Relaxed crystal structures

CaCO3 (Pna21), relaxed in r2SCAN:
{"group": "Pna2_1", "cell": {"a": 7.924, "b": 4.971, "c": 6.105}, "sites": [["Ca", "4a", 0.8737, 0.2391, 0], ["C", "4a", 0.1365, 0.7648, 0.0281], ["O", "4a", 0.1124, 0.5139, 0.0699], ["O", "4a", 0.2366, 0.8972, 0.1543], ["O", "4a", 0.0611, 0.886, 0.8699]]}
